Relaxed crystal structures

LaNbSe4 (I-42m), relaxed in r2SCAN+rVV10:
{"group": "I-42m", "cell": {"a": 6.781, "c": 7.76}, "sites": [["La", "2a", 0, 0, 0], ["Nb", "2b", 0, 0, 0.5], ["Se", "8i", 0.202, 0.202, 0.3184]]}

LaNbSe4 (P2/c), relaxed in r2SCAN+rVV10:
{"group": "P2/c", "cell": {"a": 6.716, "b": 7.022, "c": 6.979, "beta": 104.4}, "sites": [["La", "2e", 0, 0.7473, 0.25], ["Nb", "2f", 0.5, 0.3279, 0.25], ["Se", "4g", 0.2733, 0.4258, 0.4949], ["Se", "4g", 0.239, 0.0846, 0.135]]}

LaNbSe4 (P2), relaxed in r2SCAN+rVV10:
{"group": "P2", "cell": {"a": 6.954, "b": 5.873, "c": 14.206, "beta": 92.96}, "sites": [["La", "2e", 0.2188, 0, 0.3537], ["La", "2e", 0.2656, 0.4998, 0.6468], ["Nb", "1a", 0, 0.6983, 0], ["Nb", "1c", 0.5, 0.6979, 0], ["Nb", "2e", 0.2507, 0.1686, 0.9953], ["Se", "1b", 0, 0.2606, 0.5], ["Se", "1b", 0, 0.7368, 0.5], ["Se", "1d", 0.5, 0.2465, 0.5], ["Se", "1d", 0.5, 0.7505, 0.5], ["Se", "2e", 0.0208, 0.0207, 0.121], ["Se", "2e", 0.2212, 0.9957, 0.6918], ["Se", "2e", 0.238, 0.5181, 0.8806], ["Se", "2e", 0.2599, 0.5098, 0.1062], ["Se", "2e", 0.2694, 0.5018, 0.2845], ["Se", "2e", 0.4939, 0.0193, 0.8787]]}

LaNbSe4 (P2/c), relaxed in r2SCAN+rVV10:
{"group": "P2/c", "cell": {"a": 5.998, "b": 15.844, "c": 6.001, "beta": 92.08}, "sites": [["La", "4g", 0.2503, 0.1464, 0.4956], ["Nb", "2e", 0, 0.4476, 0.25], ["Nb", "2e", 0, 0.6539, 0.25], ["Se", "2e", 0, 0.0006, 0.25], ["Se", "2f", 0.5, 0.001, 0.25], ["Se", "4g", 0.2327, 0.2055, 0.9692], ["Se", "4g", 0.2635, 0.335, 0.431], ["Se", "4g", 0.2809, 0.4429, 0.9296]]}

LaNbSe4 (P-1), relaxed in r2SCAN+rVV10:
{"group": "P-1", "cell": {"a": 6.032, "b": 6.004, "c": 47.107, "alpha": 89.9, "beta": 90.01, "gamma": 90.75}, "sites": [["Se", "2i", 0, 0.25, 0], ["Se", "2i", 0.5, 0.25, 0], ["La", "2i", 0.2502, 0.4993, 0.0503], ["La", "2i", 0.7501, -0.0006, 0.0503], ["Se", "2i", 0.25, -0.0011, 0.0665], ["Se", "2i", 0.7503, 0.4994, 0.0665], ["Se", "2i", 0.2503, 0.4979, 0.1159], ["Se", "2i", 0.7496, -0.001, 0.1158], ["La", "2i", 0.25, -0.0021, 0.1318], ["La", "2i", 0.7501, 0.4987, 0.1318], ["Se", "2i", -0.0002, 0.2471, 0.1822], ["Se", "2i", 0.4999, 0.2471, 0.1825], ["Se", "2i", 0.9998, 0.7474, 0.1819], ["Se", "2i", 0.4999, 0.7474, 0.1822], ["La", "2i", 0.2494, 0.4932, 0.2313], ["La", "2i", 0.7511, 0.0005, 0.2313], ["Se", "2i", 0.2322, 0.9643, 0.2515], ["Se", "2i", 0.7685, 0.5293, 0.2515], ["Nb", "2i", 0.0037, 0.7517, 0.2995], ["Se", "2i", 0.2613, 0.4251, 0.2948], ["Se", "2i", 0.7397, 0.0702, 0.295], ["Nb", "2i", 0.0044, 0.2387, 0.3328], ["Se", "2i", 0.2845, 0.9189, 0.3321], ["Se", "2i", 0.7261, 0.5696, 0.3315], ["Nb", "2i", 0.0034, 0.7308, 0.3693], ["Se", "2i", 0.2818, 0.4132, 0.3692], ["Se", "2i", 0.7334, 0.0755, 0.3691], ["Nb", "2i", -0.0012, 0.2534, 0.4053], ["Se", "2i", 0.277, 0.9228, 0.4058], ["Se", "2i", 0.7236, 0.5823, 0.4063], ["Nb", "2i", -0.0027, 0.778, 0.4409], ["Se", "2i", 0.2584, 0.4256, 0.4436], ["Se", "2i", 0.725, 0.0929, 0.4437], ["Nb", "2i", 0, 0.2698, 0.4825], ["Se", "2i", 0.2608, 0.9228, 0.481], ["Se", "2i", 0.7253, 0.5885, 0.4806]]}

LaNbSe4 (C2/c), relaxed in r2SCAN+rVV10:
{"group": "I2/c", "cell": {"a": 6.998, "b": 14.36, "c": 6.498, "beta": 103.3}, "sites": [["La", "4e", 0, 0.6282, 0.25], ["Nb", "4e", 0, 0.0838, 0.25], ["Se", "8f", 0.2416, 0.0357, 0.0144], ["Se", "8f", 0.1248, 0.2082, 0.5023]]}

LaNbSe4 (P-1), relaxed in r2SCAN+rVV10:
{"group": "P-1", "cell": {"a": 6.039, "b": 6.074, "c": 17.081, "alpha": 90.06, "beta": 90.64, "gamma": 88.05}, "sites": [["La", "2i", 0.0026, 0.2512, 0.1208], ["La", "2i", 0.5029, 0.7504, 0.1], ["Se", "2i", 0.0024, 0.7501, 0.0593], ["Se", "2i", 0.5018, 0.2504, 0.0793], ["Se", "2i", 0.2527, 0.9393, 0.2346], ["Se", "2i", 0.7623, 0.5672, 0.2345], ["Nb", "2i", -0.0016, 0.7719, 0.3298], ["Se", "2i", 0.2648, 0.4204, 0.3415], ["Se", "2i", 0.7401, 0.0928, 0.3433], ["Nb", "2i", 0.0214, 0.2655, 0.4372], ["Se", "2i", 0.2492, 0.9083, 0.4475], ["Se", "2i", 0.7443, 0.5929, 0.4445]]}

LaNbSe4 (P-1), relaxed in r2SCAN+rVV10:
{"group": "P-1", "cell": {"a": 6.053, "b": 6.021, "c": 48.369, "alpha": 89.94, "beta": 89.81, "gamma": 89.69}, "sites": [["La", "2i", -0.0011, 0.2496, 0.0395], ["La", "2i", 0.4989, 0.7497, 0.0396], ["Se", "2i", -0.0006, 0.7498, 0.0241], ["Se", "2i", 0.4994, 0.2498, 0.024], ["Se", "2i", 0.2476, 0.0005, 0.0885], ["Se", "2i", 0.7476, 1.0005, 0.0885], ["Se", "2i", 0.2477, 0.4979, 0.0885], ["Se", "2i", 0.7476, 0.4979, 0.0886], ["La", "2i", -0.0035, 0.7486, 0.1368], ["La", "2i", 0.4964, 0.2489, 0.1374], ["Se", "2i", -0.0042, 0.2479, 0.1544], ["Se", "2i", 0.4959, 0.7493, 0.1517], ["Se", "2i", -0.0057, 0.7461, 0.1999], ["Se", "2i", 0.4938, 0.2494, 0.2029], ["La", "2i", -0.0077, 0.2457, 0.2186], ["La", "2i", 0.4909, 0.7493, 0.2137], ["Se", "2i", 0.2428, 0.9577, 0.2607], ["Se", "2i", 0.7574, 0.5631, 0.2604], ["Nb", "2i", -0.0298, 0.7881, 0.2936], ["Se", "2i", 0.2491, 0.4345, 0.2974], ["Se", "2i", 0.7265, 0.1025, 0.2989], ["Nb", "2i", 0.0116, 0.3042, 0.3334], ["Se", "2i", 0.2421, 0.9297, 0.3341], ["Se", "2i", 0.731, 0.6065, 0.3358], ["Nb", "2i", 0.0031, 0.7955, 0.3742], ["Se", "2i", 0.2556, 0.4283, 0.3727], ["Se", "2i", 0.7311, 0.1039, 0.3725], ["Nb", "2i", 0.0002, 0.2482, 0.4119], ["Se", "2i", 0.276, 0.9153, 0.4097], ["Se", "2i", 0.7374, 0.5866, 0.4089], ["Nb", "2i", 0.0038, 0.7102, 0.4472], ["Se", "2i", 0.2864, 0.4015, 0.4461], ["Se", "2i", 0.7372, 0.0715, 0.446], ["Nb", "2i", 0.0035, 0.2244, 0.4823], ["Se", "2i", 0.2807, 0.9059, 0.4816], ["Se", "2i", 0.7335, 0.5766, 0.4823]]}

LaNbSe4 (P21/c), relaxed in r2SCAN+rVV10:
{"group": "P2_1/c", "cell": {"a": 10.774, "b": 7.964, "c": 7.187, "beta": 99.42}, "sites": [["La", "4e", 0.1126, 0.0453, 0.2776], ["Nb", "4e", 0.4829, 0.2471, 0.8717], ["Se", "4e", 0.054, 0.7501, 0.0133], ["Se", "4e", 0.2925, 0.2491, 0.5728], ["Se", "4e", 0.3892, 0.5718, 0.3479], ["Se", "4e", 0.3928, 0.5683, 0.8479]]}
